Relaxed point defects in Al2SbP (I-42d)

Each is one defect in a periodic cell, named by the atoms that it adds and removes. Nearby atoms may have rearranged, and its site needn't be the most stable one. Unless it was free, the lattice is the bulk crystal's, which may come from another functional.

One P vacancy (Al24P11Sb12, charge +3), loosely relaxed in r2SCAN:
47
Lattice="2.9139 -8.7416 -5.7855 2.9139 8.7416 -5.7855 8.7416 -2.9139 5.7855" pbc="T T T"
Sb 5.732 -2.927 -8.746
Al 7.598 -1.543 -7.658
Al 4.014 1.567 -7.641
Al 4.393 -4.638 -7.224
P 5.838 -5.833 -5.784
Sb 8.765 2.862 -5.797
Sb 8.663 -2.88 -5.735
Sb 2.898 2.916 -5.743
Al 4.602 -7.323 -4.415
Al 12.873 -4.329 -4.421
Al 10.398 -1.413 -4.421
Al 4.609 4.401 -4.368
Al 7.031 -4.414 -4.311
Al 4.27 -1.804 -3.948
Al 7.372 1.788 -3.914
P 5.917 -8.702 -2.991
P 11.549 -2.95 -2.987
Sb 2.986 -5.819 -2.95
Sb 8.749 -5.825 -2.889
Sb 2.913 0.075 -2.853
P 11.666 2.886 -2.906
P 5.852 -3.011 -2.783
Sb 8.767 -0.071 -2.828
P 5.778 3.027 -2.802
Al 10.212 -9.967 -1.487
Al 7.33 -7.532 -1.456
Al 1.444 -1.702 -1.458
Al 4.345 -4.2 -1.356
Al 10.151 -4.127 -1.437
Al 7.275 -1.705 -1.376
Al 4.411 1.688 -1.383
Al 10.204 1.718 -1.425
Al 7.289 4.226 -1.382
Sb 11.66 -5.827 -0.069
P 8.769 -8.751 -0.028
P 2.912 -2.9 -0.008
P 8.731 -2.937 0.032
Sb 5.886 0.023 0.005
P 8.725 2.927 -0.007
Al 9.971 -7.278 1.411
Al 4.218 -1.466 1.385
Al 9.936 -1.469 1.447
Al 7.509 -4.388 1.474
Al 7.536 1.478 1.468
Sb 5.831 -2.914 2.891
P 8.761 0.01 2.887
Sb 8.742 -2.911 5.734

One P vacancy (Al24P11Sb12, charge -3), loosely relaxed in r2SCAN:
47
Lattice="2.9139 -8.7416 -5.7855 2.9139 8.7416 -5.7855 8.7416 -2.9139 5.7855" pbc="T T T"
Sb 5.896 -2.838 -8.633
Sb 5.782 2.791 -8.558
Al 4.368 -4.495 -7.219
Al 7.071 -0.699 -7.091
Al 4.644 0.601 -6.978
Sb 8.641 -2.78 -5.887
P 5.825 -5.772 -5.787
Sb 14.564 -2.909 -5.782
P 11.652 0.001 -5.784
Sb 3.038 2.769 -5.814
P 5.834 5.796 -5.782
Sb 2.968 -2.845 -5.673
Sb 8.668 2.845 -5.746
Al 4.735 -0.923 -4.562
Al 6.86 0.973 -4.575
Al 7.036 -4.253 -4.353
Al 4.603 -7.234 -4.329
Al 12.881 -4.412 -4.332
Al 10.424 -1.51 -4.344
Al 4.586 4.326 -4.301
P 5.765 -2.787 -2.961
P 5.87 2.813 -2.955
P 5.855 -8.722 -2.94
Sb 8.715 -5.77 -2.908
P 11.671 -2.954 -2.908
Sb 2.858 0.017 -2.853
Sb 8.778 -0.013 -2.903
P 11.663 2.878 -2.877
Al 7.272 -7.48 -1.459
Al 4.396 -4.151 -1.501
Al 7.299 -1.703 -1.483
Al 4.355 1.722 -1.468
Al 7.212 4.137 -1.485
Al 10.197 -9.962 -1.448
Al 10.233 -4.161 -1.427
Al 1.456 -1.696 -1.425
Al 10.244 1.597 -1.42
P 8.745 -2.918 0.015
Sb 5.829 0.001 -0.034
P 8.733 2.899 -0.026
Al 7.499 -4.424 1.424
Al 4.151 -1.456 1.428
Al 7.472 1.484 1.439
Al 10.03 -7.332 1.482
Al 9.976 -1.416 1.463
Sb 5.835 -2.925 2.887
P 8.725 0.058 2.901

One P vacancy (Al24P11Sb12, charge +1), relaxed in r2SCAN:
47
Lattice="2.9139 -8.7416 -5.7855 2.9139 8.7416 -5.7855 8.7416 -2.9139 5.7855" pbc="T T T"
Sb 5.801 -2.913 -8.696
Al 7.241 -1.202 -7.28
Al 4.38 -4.598 -7.23
Al 4.46 1.178 -7.244
P 5.84 -5.807 -5.78
Sb 2.985 -2.868 -5.774
Sb 8.715 -2.862 -5.781
Sb 2.946 2.861 -5.794
Sb 8.668 2.86 -5.801
Al 4.611 -7.281 -4.368
Al 12.887 -4.363 -4.374
Al 4.594 4.368 -4.354
Al 7.073 -4.358 -4.326
Al 4.659 -1.368 -4.309
Al 10.457 -1.434 -4.336
Al 6.976 1.376 -4.331
P 5.822 -8.72 -2.895
Sb 2.951 -5.833 -2.901
Sb 8.75 -5.819 -2.886
P 5.845 -2.895 -2.889
P 11.673 -2.932 -2.879
Sb 2.914 0.027 -2.881
Sb 8.726 -0.039 -2.89
P 5.79 2.905 -2.9
P 11.649 2.901 -2.908
Sb 8.733 5.832 -2.894
Al 10.204 -9.964 -1.464
Al 4.355 -4.122 -1.454
Al 1.451 -1.694 -1.464
Al 10.19 1.675 -1.47
Al 7.279 4.144 -1.476
Al 7.288 -7.5 -1.447
Al 10.2 -4.15 -1.431
Al 7.283 -1.696 -1.407
Al 4.368 1.689 -1.418
P 8.764 -8.72 -0.01
P 2.899 -2.907 -0.006
P 8.726 -2.949 0.02
Sb 5.821 -0.002 0.015
P 8.728 2.907 -0.008
Al 9.96 -1.468 1.449
Al 9.994 -7.274 1.454
Al 7.462 -4.401 1.451
Al 4.132 -1.463 1.452
Al 7.503 1.458 1.452
P 8.75 0.012 2.886
Sb 8.75 -2.904 5.752

One P vacancy (Al24P11Sb12, charge -1), relaxed in r2SCAN:
47
Lattice="2.9139 -8.7416 -5.7855 2.9139 8.7416 -5.7855 8.7416 -2.9139 5.7855" pbc="T T T"
Sb 5.824 -2.961 -8.804
Al 6.906 -0.93 -7.422
Al 4.716 0.899 -7.42
Al 4.39 -4.511 -7.224
Sb 8.578 -2.691 -5.895
Sb 3.084 2.664 -5.87
P 5.848 -5.736 -5.764
P 5.809 5.785 -5.785
Sb 3.143 -2.687 -5.71
Sb 8.524 2.702 -5.703
Al 4.614 -7.228 -4.393
Al 12.851 -4.409 -4.406
Al 10.429 -1.415 -4.407
Al 4.601 4.264 -4.374
Al 7.089 -4.256 -4.32
Al 4.924 -1.075 -4.158
Al 6.748 1.059 -4.171
P 5.8 -8.715 -2.958
Sb 2.926 -5.793 -2.959
P 11.645 -2.927 -2.991
Sb 8.743 -5.776 -2.872
P 11.651 2.882 -2.887
Sb 8.715 5.831 -2.893
P 5.845 -2.898 -2.802
Sb 8.786 -0.065 -2.826
Sb 2.891 0.018 -2.79
P 5.809 2.882 -2.849
Al 10.204 -9.951 -1.48
Al 7.23 -7.483 -1.468
Al 4.372 -4.192 -1.422
Al 10.254 -4.117 -1.427
Al 1.436 -1.702 -1.426
Al 7.334 -1.731 -1.365
Al 10.269 1.576 -1.423
Al 4.345 1.722 -1.384
Al 7.21 4.194 -1.437
P 8.715 2.878 -0.05
P 8.779 -8.659 -0.047
Sb 5.829 -0.005 0.013
P 8.73 -3.002 0.081
Al 10.069 -7.176 1.392
Al 4.115 -1.466 1.43
Al 7.397 -4.487 1.46
Al 10.006 -1.485 1.47
Al 7.492 1.469 1.463
P 8.771 0.035 2.891
Sb 8.725 -2.899 5.766

One P vacancy (Al24P11Sb12, charge +2, atomic moments summing to 0.2 μB), relaxed in r2SCAN:
47
Lattice="2.9139 -8.7416 -5.7855 2.9139 8.7416 -5.7855 8.7416 -2.9139 5.7855" pbc="T T T"
Sb 5.76 -2.923 -8.734
Al 7.404 -1.354 -7.465
Al 4.251 1.341 -7.432
Al 4.385 -4.618 -7.234
P 5.839 -5.813 -5.784
Sb 8.693 -2.864 -5.764
Sb 2.926 2.882 -5.772
Sb 8.732 2.878 -5.814
Al 4.61 -7.297 -4.395
Al 12.871 -4.349 -4.4
Al 10.426 -1.422 -4.383
Al 4.597 4.387 -4.362
Al 7.059 -4.381 -4.324
Al 4.431 -1.625 -4.112
Al 7.225 1.635 -4.086
P 5.874 -8.712 -2.955
Sb 2.966 -5.828 -2.934
Sb 8.748 -5.823 -2.889
P 11.601 -2.941 -2.948
Sb 2.906 0.059 -2.853
P 11.658 2.892 -2.907
P 5.853 -2.963 -2.828
Sb 8.756 -0.064 -2.845
P 5.782 2.983 -2.838
Al 10.207 -9.967 -1.475
Al 7.308 -7.52 -1.459
Al 1.445 -1.701 -1.457
Al 4.345 -4.164 -1.413
Al 10.174 -4.139 -1.442
Al 7.279 -1.705 -1.383
Al 4.392 1.693 -1.395
Al 10.204 1.695 -1.443
Al 7.288 4.195 -1.426
P 8.763 -8.736 -0.022
Sb 11.672 -5.821 -0.04
P 2.904 -2.91 -0.011
P 8.736 -2.943 0.027
Sb 5.851 0.008 0.012
P 8.726 2.915 -0.015
Al 9.977 -7.286 1.435
Al 4.172 -1.471 1.416
Al 9.951 -1.465 1.448
Al 7.492 -4.391 1.465
Al 7.519 1.469 1.458
Sb 5.827 -2.909 2.888
P 8.752 0.009 2.884
Sb 8.744 -2.908 5.748

One P vacancy (Al24P11Sb12, charge -2, atomic moments summing to 0.3 μB), loosely relaxed in r2SCAN:
47
Lattice="2.9139 -8.7416 -5.7855 2.9139 8.7416 -5.7855 8.7416 -2.9139 5.7855" pbc="T T T"
Sb 5.843 -2.911 -8.731
Sb 5.799 2.851 -8.637
Al 6.979 -0.868 -7.309
Al 4.366 -4.511 -7.216
Al 4.724 0.736 -7.172
Sb 8.602 -2.728 -5.876
P 5.829 -5.758 -5.77
Sb 3.073 2.708 -5.843
P 5.827 5.784 -5.792
Sb 3.048 -2.779 -5.681
Sb 8.597 2.782 -5.727
Al 4.599 -7.236 -4.359
Al 12.861 -4.4 -4.374
Al 10.429 -1.459 -4.363
Al 4.857 -0.981 -4.391
Al 7.054 -4.257 -4.331
Al 6.789 1.088 -4.322
Al 4.593 4.3 -4.345
P 5.829 -8.731 -2.961
Sb 8.719 -5.775 -2.878
P 11.672 -2.936 -2.934
P 5.802 -2.821 -2.896
Sb 8.781 -0.027 -2.857
P 5.831 2.87 -2.882
P 11.661 2.875 -2.883
Sb 8.732 5.821 -2.902
Sb 2.887 0.016 -2.83
Al 10.2 -9.96 -1.47
Al 7.239 -7.495 -1.459
Al 4.387 -4.167 -1.479
Al 7.21 4.184 -1.451
Al 10.252 -4.144 -1.422
Al 1.456 -1.702 -1.437
Al 7.318 -1.714 -1.426
Al 10.26 1.593 -1.414
Al 4.342 1.723 -1.419
P 8.752 -8.712 -0.025
P 8.741 -2.958 0.044
Sb 5.83 0.002 -0.01
P 8.716 2.898 -0.034
Al 10.042 -7.27 1.435
Al 7.457 -4.459 1.438
Al 4.14 -1.467 1.417
Al 9.996 -1.453 1.464
Al 7.476 1.482 1.455
P 8.747 0.044 2.89
Sb 8.735 -2.909 5.767

One Sb vacancy (Al24P12Sb11, charge +3), relaxed in r2SCAN:
47
Lattice="2.9139 -8.7416 -5.7855 2.9139 8.7416 -5.7855 8.7416 -2.9139 5.7855" pbc="T T T"
Sb 5.874 -2.882 -8.704
P 8.761 -0.029 -8.68
Sb 5.788 2.877 -8.688
Al 4.352 -4.539 -7.226
Al 7.26 -1.192 -7.202
Al 4.371 1.193 -7.2
P 5.846 -5.789 -5.838
Sb 8.725 -2.901 -5.814
P 5.816 0.004 -5.754
P 11.647 -0.004 -5.757
Sb 8.75 2.9 -5.768
P 5.855 5.784 -5.744
Al 10.381 -1.474 -4.352
Al 7.062 -4.324 -4.343
Al 4.577 -1.446 -4.317
Al 7.064 1.452 -4.322
Al 4.581 4.315 -4.349
Al 4.909 -6.982 -4.078
Al 12.59 -4.663 -4.083
Sb 8.738 -5.815 -2.908
P 5.808 -2.907 -2.895
P 11.642 -2.896 -2.901
Sb 8.746 -0.004 -2.896
Sb 2.872 0.057 -2.858
P 5.827 2.91 -2.896
P 11.657 2.888 -2.901
Sb 8.773 5.773 -2.882
Al 9.92 -9.685 -1.729
Al 1.755 -1.972 -1.697
Al 4.409 -4.18 -1.451
Al 7.283 -1.686 -1.469
Al 7.289 -7.491 -1.441
Al 10.173 -4.131 -1.447
Al 10.223 1.634 -1.449
Al 4.407 1.684 -1.434
Al 7.238 4.155 -1.444
P 8.735 2.901 -0.063
Sb 11.648 -5.79 -0.007
P 8.729 -2.907 -0.018
Sb 5.838 -0.008 -0.022
Sb 11.653 -0.027 -0.007
Al 10 -7.271 1.407
Al 7.549 -4.373 1.414
Al 4.193 -1.451 1.431
Al 9.943 -1.463 1.414
Al 7.488 1.464 1.413
P 8.763 0.032 2.872

One Sb vacancy (Al24P12Sb11, charge -3), loosely relaxed in r2SCAN:
47
Lattice="2.9139 -8.7416 -5.7855 2.9139 8.7416 -5.7855 8.7416 -2.9139 5.7855" pbc="T T T"
Sb 5.771 -2.79 -8.857
Al 4.396 -4.532 -7.34
Al 7.27 -1.226 -7.316
Al 4.362 1.225 -7.316
P 5.806 -5.794 -5.867
Sb 8.732 -2.917 -5.841
P 5.794 -0.018 -5.796
P 11.646 0.038 -5.745
P 5.853 5.821 -5.739
Al 4.227 -7.544 -5.037
Al 13.221 -4.074 -5
Al 7.046 -4.391 -4.38
Al 10.433 -1.46 -4.351
Al 7.06 1.438 -4.373
Al 4.529 -1.442 -4.294
Al 4.596 4.379 -4.33
P 5.721 -8.697 -3.026
Sb 2.953 -5.919 -3.031
P 11.751 -2.954 -3.048
Sb 8.743 -5.83 -2.9
P 5.82 -2.929 -2.897
Sb 8.727 -0.027 -2.894
P 5.837 2.891 -2.912
Sb 2.817 -0.056 -2.746
Al 7.244 -7.557 -1.499
Al 4.32 -4.188 -1.48
Al 10.263 -4.109 -1.518
Al 4.359 1.684 -1.463
Al 10.193 1.691 -1.462
Al 7.326 4.114 -1.47
Al 7.272 -1.696 -1.413
Al 10.485 -10.249 -0.783
Al 1.196 -1.358 -0.784
Sb 5.848 -5.819 0.002
Sb 11.647 -5.825 -0.02
P 8.77 -2.924 0.004
Sb 5.821 -0.004 0.035
Sb 11.66 -0.027 -0.014
P 8.753 2.891 0
Al 9.934 -7.224 1.534
Al 7.536 -4.367 1.521
Al 4.176 -1.498 1.549
Al 9.983 -1.452 1.516
Al 7.562 1.413 1.503
P 8.714 -0.092 3.014
P 8.795 -5.711 3.054
Sb 5.966 -2.857 3.058

One Sb vacancy (Al24P12Sb11, charge +1), relaxed in r2SCAN:
47
Lattice="2.9139 -8.7416 -5.7855 2.9139 8.7416 -5.7855 8.7416 -2.9139 5.7855" pbc="T T T"
Sb 5.852 -2.881 -8.717
P 8.695 -0.02 -8.73
Sb 5.803 2.875 -8.725
Al 4.361 -4.567 -7.259
Al 7.269 -1.224 -7.219
Al 4.371 1.22 -7.232
P 5.798 -5.843 -5.83
Sb 8.725 -2.926 -5.799
P 5.805 -0.007 -5.765
P 11.657 0.009 -5.762
Sb 2.918 2.905 -5.795
P 5.818 5.841 -5.755
Al 4.539 -7.32 -4.434
Al 12.944 -4.367 -4.406
Al 7.033 -4.387 -4.343
Al 4.563 -1.465 -4.313
Al 10.405 -1.462 -4.346
Al 7.067 1.449 -4.343
Al 4.601 4.352 -4.338
P 11.709 -2.908 -2.963
Sb 8.742 -5.825 -2.91
P 5.819 -2.918 -2.896
Sb 8.748 -0.003 -2.894
P 5.838 2.907 -2.899
Sb 8.786 5.806 -2.854
Sb 2.878 0.017 -2.844
Al 7.271 -7.509 -1.498
Al 4.357 -4.154 -1.478
Al 10.229 -4.148 -1.493
Al 7.293 -1.691 -1.453
Al 4.387 1.684 -1.454
Al 10.208 1.674 -1.456
Al 10.19 -9.97 -1.408
Al 7.277 4.137 -1.443
Al 1.418 -1.587 -1.316
Sb 5.83 -5.829 -0.009
Sb 11.652 -5.82 -0.013
P 8.767 -2.921 -0.031
Sb 5.847 0.002 -0.01
P 8.768 2.919 -0.015
Al 7.537 -4.369 1.432
Al 9.98 -1.466 1.435
Al 9.973 -7.237 1.472
Al 4.186 -1.454 1.46
Al 7.518 1.451 1.467
P 8.752 -0.04 2.923
P 8.755 -5.762 2.961

One Sb vacancy (Al24P12Sb11, charge -1), relaxed in r2SCAN:
47
Lattice="2.9139 -8.7416 -5.7855 2.9139 8.7416 -5.7855 8.7416 -2.9139 5.7855" pbc="T T T"
Sb 5.722 -2.706 -8.908
Al 4.356 -4.55 -7.348
Al 7.254 -1.236 -7.303
Al 4.352 1.243 -7.285
P 5.815 -5.825 -5.894
Sb 8.712 -2.914 -5.825
P 5.813 0.003 -5.818
P 11.637 0.038 -5.68
Al 4.608 -7.714 -4.836
Al 12.842 -3.93 -4.749
Al 7.055 -4.423 -4.383
Al 4.609 -1.479 -4.362
Al 7.039 1.473 -4.372
Al 4.553 4.44 -4.367
Al 10.332 -1.403 -4.3
Sb 2.993 -6.028 -3.098
P 5.828 -8.774 -2.956
P 5.811 2.96 -2.952
Sb 8.747 -5.848 -2.893
P 5.849 -2.943 -2.922
P 11.6 -2.879 -2.925
Sb 2.968 0.017 -2.909
Sb 8.695 0.065 -2.851
Sb 8.782 5.79 -2.834
Al 4.38 -4.253 -1.551
Al 7.291 -7.55 -1.467
Al 10.193 -4.141 -1.454
Al 4.407 1.72 -1.5
Al 7.268 4.106 -1.455
Al 7.271 -1.686 -1.427
Al 10.208 1.764 -1.422
Al 1.591 -1.255 -1.028
Al 10.127 -10.401 -0.922
Sb 5.87 -5.839 0.01
Sb 11.651 -5.831 -0.013
P 2.975 -2.944 -0.023
P 8.742 -2.915 0.014
Sb 5.827 0.013 0.011
Sb 11.639 0.011 -0.014
P 8.716 2.922 0.042
Al 7.565 -4.386 1.513
Al 4.202 -1.515 1.475
Al 9.966 -1.453 1.496
Al 10 -7.226 1.574
Al 7.542 1.364 1.557
P 8.857 -5.648 3.108
P 8.679 -0.201 3.093

One Sb vacancy (Al24P12Sb11, charge +2, atomic moments summing to 0.2 μB), relaxed in r2SCAN:
47
Lattice="2.9139 -8.7416 -5.7855 2.9139 8.7416 -5.7855 8.7416 -2.9139 5.7855" pbc="T T T"
Sb 5.867 -2.885 -8.706
P 8.744 -0.026 -8.698
Sb 5.788 2.877 -8.699
Al 4.354 -4.555 -7.243
Al 7.27 -1.206 -7.211
Al 4.368 1.202 -7.211
P 5.839 -5.8 -5.835
Sb 8.737 -2.908 -5.807
P 5.814 -0.003 -5.763
P 11.654 -0.002 -5.768
Sb 8.743 2.908 -5.786
P 5.833 5.809 -5.763
Al 7.06 -4.343 -4.339
Al 4.57 -1.452 -4.318
Al 10.399 -1.464 -4.348
Al 7.067 1.451 -4.335
Al 4.594 4.335 -4.347
Al 4.782 -7.097 -4.201
Al 12.743 -4.533 -4.229
Sb 8.741 -5.819 -2.908
P 5.811 -2.909 -2.897
P 11.665 -2.905 -2.921
Sb 2.877 0.04 -2.86
Sb 8.744 -0.005 -2.897
P 5.831 2.907 -2.901
P 11.658 2.919 -2.88
Sb 8.775 5.783 -2.877
Al 10.07 -9.849 -1.564
Al 7.289 -7.498 -1.461
Al 4.381 -4.165 -1.467
Al 10.192 -4.141 -1.46
Al 1.562 -1.775 -1.511
Al 7.285 -1.687 -1.461
Al 10.212 1.654 -1.458
Al 4.398 1.681 -1.447
Al 7.256 4.145 -1.449
Sb 11.651 -5.808 -0.011
P 8.742 -2.912 -0.019
Sb 5.833 -0.008 -0.015
Sb 11.655 -0.011 -0.01
P 8.739 2.899 -0.043
Al 9.985 -7.261 1.429
Al 7.538 -4.375 1.42
Al 4.185 -1.463 1.439
Al 9.959 -1.46 1.423
Al 7.495 1.454 1.438
P 8.753 -0.001 2.893

One Sb vacancy (Al24P12Sb11, charge -2, atomic moments summing to 0.3 μB), loosely relaxed in r2SCAN:
47
Lattice="2.9139 -8.7416 -5.7855 2.9139 8.7416 -5.7855 8.7416 -2.9139 5.7855" pbc="T T T"
Sb 5.738 -2.732 -8.896
Al 4.376 -4.542 -7.367
Al 7.263 -1.222 -7.326
Al 4.352 1.237 -7.292
P 5.802 -5.817 -5.899
Sb 8.711 -2.912 -5.833
P 5.81 -0.006 -5.815
P 11.646 0.015 -5.704
Al 4.366 -7.644 -4.985
Al 12.916 -3.977 -4.776
Al 7.045 -4.424 -4.391
Al 7.044 1.466 -4.375
Al 4.573 4.429 -4.362
Al 4.585 -1.474 -4.348
Al 10.365 -1.426 -4.315
Sb 2.968 -5.982 -3.065
P 5.754 -8.725 -3.028
Sb 8.743 -5.853 -2.906
P 5.839 -2.947 -2.916
P 11.624 -2.911 -2.938
Sb 2.928 -0.008 -2.871
Sb 8.701 0.035 -2.866
P 5.821 2.946 -2.941
Al 7.271 -7.572 -1.496
Al 4.367 -4.239 -1.517
Al 10.197 -4.144 -1.459
Al 4.393 1.707 -1.49
Al 7.297 4.128 -1.468
Al 7.266 -1.69 -1.422
Al 10.203 1.742 -1.432
Al 1.486 -1.315 -0.988
Al 10.369 -10.385 -0.746
Sb 5.879 -5.841 0.011
Sb 11.649 -5.842 -0.017
P 2.996 -2.936 0.012
P 8.744 -2.915 0.016
Sb 5.825 0.007 0.021
Sb 11.653 0 -0.016
P 8.719 2.913 0.022
Al 7.546 -4.362 1.533
Al 4.211 -1.501 1.526
Al 9.973 -1.438 1.497
Al 7.563 1.381 1.525
Al 9.963 -7.234 1.557
Sb 5.949 -2.879 3.048
P 8.7 -0.145 3.043
P 8.835 -5.674 3.086

One Sb vacancy (Al24P12Sb11, charge -4, atomic moments summing to 0.3 μB), loosely relaxed in r2SCAN:
47
Lattice="2.9139 -8.7416 -5.7855 2.9139 8.7416 -5.7855 8.7416 -2.9139 5.7855" pbc="T T T"
Sb 5.783 -2.784 -8.851
Al 4.394 -4.54 -7.353
Al 7.292 -1.237 -7.294
Al 4.36 1.228 -7.315
P 5.766 -5.827 -5.858
Sb 8.728 -2.936 -5.803
P 5.793 -0.019 -5.791
Sb 2.931 2.899 -5.803
P 11.684 -0.021 -5.747
Al 4.139 -7.623 -5.031
Al 13.317 -3.982 -4.99
Al 7.019 -4.426 -4.375
Al 7.057 1.441 -4.367
Al 10.449 -1.477 -4.328
Al 4.52 -1.444 -4.293
Al 4.604 4.4 -4.334
P 5.757 -8.703 -2.966
Sb 2.963 -5.929 -3.039
P 11.726 -2.966 -2.994
Sb 8.74 -5.84 -2.893
P 5.807 -2.937 -2.891
Sb 8.729 -0.021 -2.889
P 5.836 2.903 -2.91
Sb 2.809 -0.047 -2.76
Al 7.283 -7.607 -1.468
Al 4.301 -4.191 -1.47
Al 10.233 -4.097 -1.491
Al 4.342 1.693 -1.466
Al 10.205 1.712 -1.466
Al 7.336 4.133 -1.467
Al 7.254 -1.687 -1.412
Al 10.548 -10.315 -0.81
Al 1.137 -1.321 -0.816
Sb 5.851 -5.836 -0.009
Sb 11.642 -5.832 -0.022
P 2.925 -2.891 0.033
P 8.738 -2.916 0.017
Sb 5.818 0.023 0.035
P 8.799 2.955 -0.009
Al 9.934 -7.259 1.516
Al 7.521 -4.382 1.518
Al 9.976 -1.429 1.501
Al 7.595 1.467 1.458
Al 4.172 -1.485 1.553
P 8.8 -5.743 3
Sb 5.965 -2.854 3.042
P 8.706 -0.047 2.954

One Al vacancy (Al23P12Sb12, charge -3), relaxed in r2SCAN:
47
Lattice="2.9139 -8.7416 -5.7855 2.9139 8.7416 -5.7855 8.7416 -2.9139 5.7855" pbc="T T T"
Sb 5.808 -2.863 -8.707
P 8.703 0.032 -8.661
Al 7.367 -1.231 -7.251
Al 4.438 1.307 -7.311
Al 4.444 -4.604 -7.232
P 5.773 -5.872 -5.808
P 5.833 -0.006 -5.815
Sb 2.916 2.9 -5.786
Sb 8.733 -2.951 -5.727
Sb 3.071 -8.579 -5.585
Al 6.986 -4.461 -4.394
Al 12.935 -4.294 -4.45
Al 4.585 -1.452 -4.355
Al 7.071 1.464 -4.38
Al 10.455 -1.467 -4.348
Al 4.591 4.404 -4.342
Sb 3.059 -5.943 -3.068
Sb 8.703 -5.862 -2.879
P 5.804 -2.943 -2.909
P 11.671 -2.922 -2.893
Sb 2.909 -0.006 -2.872
Sb 8.739 -0.009 -2.901
P 5.843 2.914 -2.923
Al 7.262 -7.623 -1.45
Al 4.26 -4.194 -1.51
Al 10.201 -4.167 -1.464
Al 7.241 -1.687 -1.451
Al 7.285 4.159 -1.453
Al 10.26 -10.047 -1.362
Al 10.197 1.689 -1.443
Al 4.33 1.764 -1.432
Al 1.363 -1.603 -1.349
Sb 5.835 -5.824 -0.056
P 8.784 -8.735 0.032
Sb 11.645 -5.854 0.002
P 2.908 -2.889 -0.001
P 8.73 -2.92 -0.014
Sb 5.779 0.001 0.002
P 8.723 2.902 0.001
Al 7.484 -4.38 1.448
Al 9.964 -1.457 1.462
Al 4.075 -1.411 1.53
Al 7.488 1.438 1.455
Al 10.019 -7.328 1.562
P 8.73 -5.806 2.903
Sb 5.836 -2.891 2.887
P 8.733 -0.001 2.909

One Al vacancy (Al23P12Sb12, charge -2, atomic moments summing to 0.4 μB), relaxed in r2SCAN:
47
Lattice="2.9139 -8.7416 -5.7855 2.9139 8.7416 -5.7855 8.7416 -2.9139 5.7855" pbc="T T T"
Sb 5.821 -2.858 -8.715
P 8.685 0.023 -8.682
Al 4.39 1.21 -7.267
Al 4.456 -4.599 -7.246
Al 7.371 -1.24 -7.248
P 5.756 -5.873 -5.802
P 5.834 -0.033 -5.795
Sb 2.936 2.906 -5.795
Sb 8.738 -2.952 -5.734
Sb 3.007 -8.501 -5.558
Al 6.999 -4.467 -4.41
Al 12.913 -4.297 -4.409
Al 7.058 1.457 -4.363
Al 4.576 -1.47 -4.34
Al 10.439 -1.467 -4.345
Al 4.602 4.404 -4.342
Sb 2.955 -6.006 -3.057
Sb 8.697 -5.873 -2.891
P 5.821 -2.953 -2.922
P 11.629 -2.943 -2.882
Sb 2.919 0.02 -2.873
Sb 8.74 -0.007 -2.897
P 5.845 2.924 -2.916
Al 7.244 -7.621 -1.476
Al 4.34 -4.232 -1.528
Al 10.168 -4.187 -1.456
Al 7.294 4.166 -1.453
Al 10.238 -9.974 -1.39
Al 7.243 -1.686 -1.448
Al 10.208 1.687 -1.445
Al 4.333 1.779 -1.424
Al 1.433 -1.56 -1.318
P 8.746 -8.721 0.023
Sb 11.652 -5.855 -0.013
Sb 5.847 -5.848 -0.029
P 2.934 -2.915 -0.022
P 8.726 -2.918 -0.011
Sb 5.785 0.011 -0.009
P 8.744 2.916 -0.006
Al 9.969 -1.456 1.449
Al 7.498 1.45 1.441
Al 9.994 -7.302 1.504
Al 7.505 -4.377 1.458
Al 4.099 -1.414 1.514
P 8.77 -5.78 2.948
Sb 5.859 -2.89 2.898
P 8.751 0.016 2.89

One interstitial P atom (Al24P13Sb12, charge +1), loosely relaxed in r2SCAN:
49
Lattice="2.9139 -8.7416 -5.7855 2.9139 8.7416 -5.7855 8.7416 -2.9139 5.7855" pbc="T T T"
Sb 5.859 -2.945 -8.691
P 8.661 -0.023 -8.673
Al 4.337 -4.572 -7.279
Al 4.392 1.214 -7.255
Al 7.259 -1.279 -7.203
P 5.738 -5.754 -5.778
P 5.836 0.005 -5.79
P 11.642 -0.005 -5.799
Sb 2.949 2.891 -5.819
Sb 8.696 2.947 -5.771
P 5.785 5.823 -5.787
Sb 8.738 -2.94 -5.74
P 8.876 -6.426 -5.084
Al 13.024 -4.321 -4.356
Al 4.51 -1.347 -4.352
Al 4.57 -7.244 -4.337
Al 6.853 -4.206 -4.31
Al 10.436 -1.469 -4.344
Al 7.044 1.46 -4.33
Al 4.613 4.33 -4.336
Sb 2.906 -5.799 -2.896
P 11.681 -2.937 -2.941
Sb 2.88 0.109 -2.894
Sb 8.802 0.059 -2.922
P 5.848 2.893 -2.86
Sb 8.696 5.765 -2.852
P 5.72 -2.73 -2.843
Sb 8.348 -5.709 -2.725
Al 10.422 1.69 -1.588
Al 10.129 -9.979 -1.489
Al 10.209 -4.142 -1.508
Al 1.483 -1.633 -1.475
Al 7.375 -1.617 -1.488
Al 7.139 -7.613 -1.358
Al 4.343 -4.101 -1.445
Al 4.335 1.775 -1.388
Al 7.276 4.029 -1.323
P 9.089 2.974 -0.163
Sb 11.659 -5.795 -0.066
P 8.733 -2.917 -0.052
Sb 0.034 0.072 -0.059
Sb 5.652 -0.133 -0.008
Al 8.001 1.424 1.171
Al 10.023 -7.273 1.37
Al 7.498 -4.347 1.429
Al 9.955 -1.442 1.397
Al 4.046 -1.555 1.554
P 8.856 -5.769 2.775
P 8.704 -0.005 2.859
